Relaxed point defects in TlAsO2 (Pbcm)

Each is one defect in a periodic cell, named by the atoms that it adds and removes. Nearby atoms may have rearranged, and its site needn't be the most stable one. Unless it was free, the lattice is the bulk crystal's, which may come from another functional.

O in place of one Tl atom (As16O33Tl15, charge -1), loosely relaxed in r2SCAN+rVV10:
64
Lattice="0 0 10.6787 -7.2899 -7.3803 5.3393 7.2899 -7.3803 5.3393" pbc="T T T"
As -0.564 -1.022 1.338
O -1.576 -1.649 2.752
O -1.659 -4.141 3.88
As -0.713 -2.729 3.991
Tl 2.715 -3.002 4.082
O 1.516 -5.443 5.279
O -1.569 -1.978 5.425
O -1.608 -6.882 6.486
O 6.034 -6.858 6.462
As -0.702 -8.326 6.632
Tl -4.54 -8.103 6.575
As 0.665 -4.582 6.64
Tl 4.546 -4.605 6.598
Tl 2.807 -8.082 6.73
Tl -2.629 -4.418 6.72
O 1.672 -3.199 6.676
As -0.811 -0.87 6.684
O -5.919 -6.011 7.887
O -1.657 -9.136 7.978
O 1.533 -5.514 7.957
O -1.557 -1.76 8.096
O 1.963 -7.783 9.196
O -1.74 -4.157 9.225
Tl 2.741 -3.07 9.226
O -1.817 -11.453 9.354
As -0.804 -10.073 9.351
Tl -2.743 -6.661 9.356
As 0.853 -6.493 9.356
As -0.701 -2.807 9.356
Tl 4.521 -6.709 9.526
As -6.505 -6.605 9.519
O -5.297 -7.815 9.658
Tl 2.589 -10.135 9.777
O 1.356 -12.818 10.612
O 1.768 -5.501 10.59
O -1.675 -9.14 10.664
O -1.532 -1.965 10.759
O 1.117 -9.848 11.753
As -0.826 -8.082 11.928
O -2.04 -6.84 11.902
O 5.294 -7.005 11.959
As 0.968 -4.614 11.983
O 2.065 -3.292 11.992
As 0.483 -12.287 12.088
Tl -2.744 -4.246 12.11
Tl -4.515 -8.106 12.154
O 1.718 -11.013 12.453
O 1.77 -5.562 13.324
O -1.562 -8.955 13.369
O -1.77 -11.435 14.407
Tl 4.459 -6.792 14.479
As -0.729 -10.08 14.556
As 0.813 -6.474 14.6
Tl 2.755 -10.176 14.656
Tl -2.653 -6.619 14.683
O -5.626 -7.839 14.839
O 1.863 -7.798 14.818
O 1.605 -12.687 15.869
O -1.569 -9.304 16.009
As 0.85 -11.9 17.368
Tl -2.605 -11.648 17.368
O 1.929 -10.581 17.456
O 1.651 -13.034 18.586
As 0.658 -13.861 19.923

O in place of one As atom (As15O33Tl16, charge -2, atomic moments summing to 0.8 μB), loosely relaxed in r2SCAN+rVV10:
64
Lattice="0 0 10.6787 -7.2899 -7.3803 5.3393 7.2899 -7.3803 5.3393" pbc="T T T"
As -0.746 -1.004 1.383
O -1.6 -2.061 2.636
Tl 2.587 -2.811 3.978
O -1.967 -4.244 4.068
As -0.879 -2.918 4.095
O -4.904 -6.137 5.158
O -1.745 -1.875 5.319
O 1.746 -5.538 5.407
Tl 2.826 -8.023 6.581
O -2.013 -6.865 6.62
Tl -3.333 -4.547 6.606
O 1.984 -3.184 6.619
As -0.848 -8.143 6.673
As 0.925 -4.525 6.712
As -0.772 -1.043 6.672
Tl -4.503 -7.944 6.811
O 5.469 -7.052 6.806
O -1.598 -9.116 7.984
O -1.725 -1.898 8.021
O 1.781 -5.362 8.11
O -4.906 -5.928 8.319
O 1.987 -7.797 9.209
O -1.971 -11.396 9.271
Tl 2.623 -10.336 9.326
As -0.732 -10.214 9.316
As 0.913 -6.475 9.303
As -0.917 -2.885 9.315
Tl 4.756 -6.665 9.377
O -2.078 -4.148 9.415
Tl 2.615 -2.695 9.366
Tl -2.566 -6.74 9.488
O -6.234 -7.914 9.651
O -1.423 -9.176 10.651
O -1.604 -1.867 10.68
O 1.641 -5.743 10.807
O 0.117 -11.447 11.263
O 1.099 -10.718 11.793
O 1.733 -3.265 11.829
Tl -4.777 -7.908 11.923
Tl -2.546 -11.7 12.037
As -0.474 -8.39 12.015
As 0.732 -4.634 11.978
Tl 2.875 -8.076 12.088
O 5.611 -6.962 12.064
O -1.276 -6.888 12.056
Tl -2.716 -4.466 12.114
O -1.444 -9.303 13.296
O 1.6 -5.351 13.432
O -6.063 -7.927 14.134
As 0.905 -13.633 14.531
O 1.966 -7.726 14.571
Tl -2.629 -6.802 14.574
Tl 2.643 -10.561 14.701
As -0.768 -10.204 14.736
Tl 4.875 -6.615 14.703
As 0.869 -6.421 14.728
O -1.941 -11.445 14.75
O -1.596 -9.14 15.992
O 1.588 -12.859 16.147
O 1.906 -10.519 17.325
As 0.796 -11.851 17.417
Tl -2.81 -11.635 17.351
O 1.639 -12.691 18.79
As 0.96 -13.749 20.198

O in place of one As atom (As15O33Tl16, charge -4, atomic moments summing to 0.4 μB), loosely relaxed in r2SCAN+rVV10:
64
Lattice="0 0 10.6787 -7.2899 -7.3803 5.3393 7.2899 -7.3803 5.3393" pbc="T T T"
As -0.753 -0.835 1.461
O -1.55 -1.929 2.715
Tl 2.638 -2.991 4
As -0.765 -2.831 4.11
O -1.895 -4.121 4.202
O -4.908 -5.851 5.241
O 1.538 -5.568 5.378
O -1.488 -1.745 5.392
O -1.82 -6.932 6.311
As -0.826 -8.337 6.561
Tl 2.7 -8.226 6.675
As 0.698 -4.654 6.73
Tl -2.869 -4.523 6.668
O 1.648 -3.241 6.692
Tl -4.495 -7.798 6.824
As -0.513 -0.992 6.783
O 5.376 -6.959 6.889
O -1.726 -9.177 7.792
O 1.632 -5.523 8.048
O -1.48 -1.929 8.065
O -5.192 -5.721 8.317
O -2.006 -11.503 9.13
O 2.058 -7.757 9.383
Tl -2.55 -6.742 9.396
As 0.867 -6.537 9.37
Tl 2.631 -2.867 9.424
As -0.719 -10.391 9.461
O -5.783 -8.063 9.488
Tl 4.783 -6.61 9.521
As -0.789 -2.839 9.478
O -1.965 -4.08 9.569
Tl 2.465 -10.365 9.887
O -1.564 -9.137 10.521
O 1.541 -5.488 10.7
O -1.535 -1.721 10.734
O -5.734 -5.867 10.969
O -0.255 -11.368 11.057
O 0.619 -10.352 11.709
As -0.627 -8.257 11.842
O -1.694 -6.871 11.809
Tl -2.64 -11.783 12.029
Tl -4.556 -8.098 11.957
As 0.68 -4.576 12.041
O 1.692 -3.2 12.016
Tl 3.038 -7.946 12.156
O 5.889 -6.915 12.248
Tl -2.868 -4.333 12.165
O -1.496 -9.095 13.224
O 1.55 -5.45 13.402
O -1.692 -11.51 14.344
Tl 2.56 -10.607 14.333
As -0.654 -10.15 14.448
O -5.675 -7.927 14.355
O 1.905 -7.795 14.649
Tl -2.692 -6.737 14.56
As 0.888 -13.831 14.659
Tl 4.771 -6.637 14.687
As 0.774 -6.518 14.684
As -6.23 -6.365 14.911
O -1.526 -9.348 15.841
O 1.902 -10.697 17.042
Tl -2.684 -11.518 17.349
As 0.801 -11.982 17.388
O 1.657 -12.678 18.821
